Relaxed surfaces of CdTe (P63mc)

Miller indices refer to the conventional cell with roughly a = 4.6 Å, c = 7.5 Å. A slab's termination, or an adsorbate's site, needn't be the most stable one. Unless it was free, the lattice is the bulk crystal's, which may come from another functional.

A (11-20) slab (14 Cd and 14 Te atoms), relaxed in r2SCAN:
28
Lattice="7.596 0 0 0 8.0224 0 0 0 28.2753" pbc="T T F"
Te 6.663 2.547 7.004
Te 2.865 5.476 7.004
Cd 4.083 3.129 7.793
Cd 0.285 4.893 7.793
Cd 7.518 1.38 9.415
Cd 3.72 6.642 9.415
Te 2.793 1.331 9.517
Te 6.591 6.692 9.517
Cd 3.735 2.673 11.841
Te 6.587 2.666 11.8
Cd 7.533 5.35 11.841
Te 2.789 5.357 11.8
Te 2.776 1.329 14.138
Cd 7.527 1.348 14.138
Cd 3.729 6.674 14.138
Te 6.574 6.693 14.138
Cd 3.735 2.673 16.434
Cd 7.533 5.35 16.434
Te 6.587 2.666 16.476
Te 2.789 5.357 16.476
Te 2.793 1.331 18.759
Te 6.591 6.692 18.759
Cd 7.518 1.38 18.861
Cd 3.72 6.642 18.861
Cd 4.083 3.129 20.482
Cd 0.285 4.893 20.482
Te 6.663 2.547 21.271
Te 2.865 5.476 21.271

A (10-10) slab (8 Cd and 8 Te atoms), relaxed in r2SCAN:
16
Lattice="4.6318 0 0 0 7.596 0 0 0 27.7507" pbc="T T F"
Te 2.316 2.95 6.941
Cd 2.316 0.405 7.886
Cd 0 3.626 8.406
Te 0 6.567 8.556
Te 0 2.782 11.145
Cd 0 7.53 11.249
Cd 2.316 3.726 12.489
Te 2.316 6.572 12.579
Te 2.316 2.774 15.172
Cd 2.316 7.524 15.262
Cd 0 3.732 16.502
Te 0 6.58 16.606
Te 0 2.769 19.194
Cd 0 7.424 19.345
Cd 2.316 4.203 19.864
Te 2.316 6.748 20.809

A (21-30) slab (14 Cd and 14 Te atoms), relaxed in r2SCAN:
28
Lattice="7.596 0 0 0 12.2545 0 0 0 23.9819" pbc="T T F"
Te 2.86 9.738 7.021
Te 6.636 6.853 7.568
Cd 0.287 9.293 7.878
Cd 4.052 7.572 8.233
Te 2.862 1.841 8.404
Cd 3.577 11.474 9.136
Te 6.516 11.369 9.211
Cd 0.328 1.531 9.368
Te 2.77 6.079 10.231
Cd 7.492 6.158 10.151
Cd 3.707 3.355 10.586
Te 6.571 3.514 10.796
Te 2.745 10.536 11.717
Cd 7.469 10.493 11.757
Cd 3.671 7.889 12.225
Te 6.543 7.846 12.265
Te 2.773 2.614 13.186
Cd 7.505 2.772 13.396
Te 6.568 0.049 13.751
Cd 3.694 12.223 13.831
Cd 4.126 4.596 14.613
Cd 7.375 6.908 14.846
Te 2.718 7.013 14.771
Te 6.66 4.286 15.578
Cd 0.254 10.809 15.749
Cd 4.085 9.089 16.104
Te 2.838 11.529 16.414
Te 6.658 8.644 16.961
